Relaxed structures: Fm-3m TaN(100) on P4/mbm RbAlF4(001)

5 cells of TaN(100) on 2 of RbAlF4(001), with [031] along [110]; the film is strained by +3.4% and +3.4% in the plane and −1.2% along its normal. The learned potential PET-MAD placed the film on the substrate, for up to three pairs of terminations. DFT then relaxed up to 6 Å on each side of the interface, with the rest of the substrate held and the rest of the film rigid, and the same atoms of each slab alone.

The interface (12 Al, 48 F, 30 N, 12 Rb and 30 Ta atoms), relaxed in r2SCAN+rVV10:
132
Lattice="5.0745 5.0745 0 -5.0745 5.0745 0 0 0 44.8" pbc="T T F"
Rb -0.005 2.533 6.587
Rb -0.005 7.608 6.587
F 2.532 2.54 7.386
F -0.01 5.07 7.385
F 5.064 5.07 7.385
F 2.532 7.615 7.386
F -1.023 1.52 9.15
Al 2.531 2.537 9.154
F 1.009 3.552 9.153
F -1.512 4.043 9.164
F 3.562 4.043 9.164
Al -0.007 5.074 9.154
Al 5.068 5.074 9.154
F -3.575 6.105 9.154
F 1.499 6.105 9.154
F -1.023 6.595 9.15
Al 2.531 7.612 9.154
F 1.009 8.627 9.153
F -0.003 0.003 10.916
F 2.53 2.534 10.916
F -0.003 5.077 10.916
F 2.53 7.608 10.916
Rb 0 2.537 12.303
Rb -2.537 5.074 12.303
Rb 2.537 5.074 12.303
Rb 0 7.612 12.303
F 0 0 13.657
F -2.537 2.537 13.657
F 2.537 2.537 13.657
F 0 5.074 13.657
Al 0 0 15.419
F -1.022 1.515 15.419
Al -2.537 2.537 15.419
Al 2.537 2.537 15.419
F 1.022 3.559 15.419
F -1.515 4.053 15.419
F 3.559 4.053 15.419
Al 0 5.074 15.419
F -3.559 6.096 15.419
F 1.515 6.096 15.419
F -1.022 6.59 15.419
F 1.022 8.634 15.419
F 0 0 17.182
F -2.537 2.537 17.182
F 2.537 2.537 17.182
F 0 5.074 17.182
Rb 0 2.537 18.536
Rb -2.537 5.074 18.536
Rb 2.537 5.074 18.536
Rb 0 7.612 18.536
F -0.005 0.017 19.897
F -2.533 2.536 19.899
F 2.517 2.536 19.896
F 0.001 5.067 19.899
F 3.545 4.065 21.637
F -1.039 6.585 21.626
F 1.023 8.647 21.632
F -1.041 1.508 21.666
Al -2.543 2.545 21.663
Al 2.531 2.541 21.66
F 1.023 3.572 21.667
F -1.524 4.064 21.656
Al -0.005 5.081 21.663
Al 5.067 5.077 21.66
F -3.563 6.096 21.666
F 1.52 6.097 21.652
F -0.011 5.09 23.426
F -2.523 7.615 23.424
F 2.52 7.627 23.428
F -0.016 10.131 23.424
Rb -2.56 5.087 24.189
Rb 2.53 5.082 24.17
N -0.946 4.479 27.056
N 3.201 6.392 27.145
N 0.269 7.534 27.061
N 2.157 3.477 27.277
N -3.906 5.548 27.282
Ta -2.796 3.302 27.418
Ta 4.299 4.378 27.447
Ta 0.099 2.482 27.462
Ta 1.028 5.49 27.457
Ta -1.728 6.575 27.46
Ta -0.89 4.402 29.361
Ta -4.087 5.534 29.431
Ta 3.292 6.719 29.357
Ta 0.041 7.602 29.392
Ta 2.39 3.379 29.48
N -3.038 3.571 29.483
N 4.093 4.622 29.522
N 1.217 5.525 29.467
N -1.982 6.344 29.508
N 0.326 2.562 29.551
N 3.078 6.443 31.539
N 2.204 3.468 31.647
N -0.749 4.345 31.56
N -3.662 5.453 31.606
N 0.247 7.75 31.568
Ta 0.125 2.242 31.681
Ta -2.691 3.433 31.689
Ta 4.353 4.689 31.692
Ta 0.975 5.623 31.659
Ta -1.645 6.479 31.685
N 0.033 2.54 33.807
Ta 2.085 3.545 33.759
N -3.011 3.555 33.807
Ta -0.96 4.56 33.759
N 4.093 4.569 33.807
Ta -4.005 5.575 33.759
N 1.048 5.584 33.807
N -1.996 6.599 33.807
Ta 3.1 6.59 33.759
Ta 0.055 7.605 33.759
N 2.384 3.466 35.891
N -0.661 4.481 35.891
N -3.705 5.496 35.891
N 3.399 6.511 35.891
N 0.354 7.526 35.891
Ta 0.342 2.443 36.011
Ta -2.703 3.458 36.011
Ta 4.402 4.473 36.011
Ta 1.357 5.487 36.011
Ta -1.688 6.502 36.011
Ta 2.138 3.474 37.952
Ta -0.907 4.489 37.952
Ta -3.952 5.504 37.952
Ta 3.153 6.519 37.952
Ta 0.108 7.534 37.952
N 0.131 2.458 38.255
N -2.914 3.473 38.255
N 4.191 4.488 38.255
N 1.146 5.503 38.255
N -1.899 6.518 38.255

The strained slab of Fm-3m TaN(100) alone (30 N and 30 Ta atoms), relaxed in r2SCAN+rVV10:
60
Lattice="5.0745 5.0745 0 -5.0745 5.0745 0 0 0 25.6" pbc="T T F"
N -0.91 4.545 7.184
N 2.979 6.547 7.16
N 2.028 3.414 7.279
N -4.096 5.526 7.386
N -0.009 7.607 7.439
Ta -0.119 2.491 7.579
Ta -2.905 3.522 7.581
Ta 4.018 4.582 7.602
Ta 1.099 5.406 7.551
Ta -2.014 6.447 7.581
Ta 2.117 3.723 9.499
Ta -1.14 4.598 9.512
Ta 3.007 6.467 9.485
N 0.033 2.528 9.591
N -3.154 3.341 9.634
Ta -3.852 5.445 9.608
N 0.849 5.637 9.613
Ta -0.192 7.607 9.572
N 4.233 4.632 9.685
N -2.148 6.701 9.654
N 1.903 3.43 11.675
N -0.924 4.745 11.692
N 3.151 6.42 11.684
N 0.24 7.525 11.737
Ta -0.207 2.625 11.788
Ta -2.821 3.48 11.817
Ta 4.024 4.313 11.81
N -4.039 5.542 11.775
Ta 1.22 5.503 11.816
Ta -1.891 6.751 11.824
N -0.123 2.584 13.936
N -3.168 3.599 13.936
Ta 1.928 3.589 13.888
Ta -1.116 4.604 13.888
N 3.937 4.614 13.936
Ta -4.161 5.619 13.888
N 0.892 5.629 13.936
N -2.153 6.644 13.936
Ta 2.943 6.634 13.888
Ta -0.101 7.649 13.888
N 2.228 3.511 16.02
N -0.817 4.526 16.02
N -3.862 5.54 16.02
N 3.243 6.555 16.02
N 0.198 7.57 16.02
Ta 0.185 2.487 16.14
Ta -2.859 3.502 16.14
Ta 4.245 4.517 16.14
Ta 1.2 5.532 16.14
Ta -1.844 6.547 16.14
Ta 1.981 3.519 18.081
Ta -1.063 4.533 18.081
Ta -4.108 5.548 18.081
Ta 2.996 6.563 18.081
Ta -0.049 7.578 18.081
N -0.026 2.502 18.384
N -3.07 3.517 18.384
N 4.034 4.532 18.384
N 0.989 5.547 18.384
N -2.055 6.562 18.384
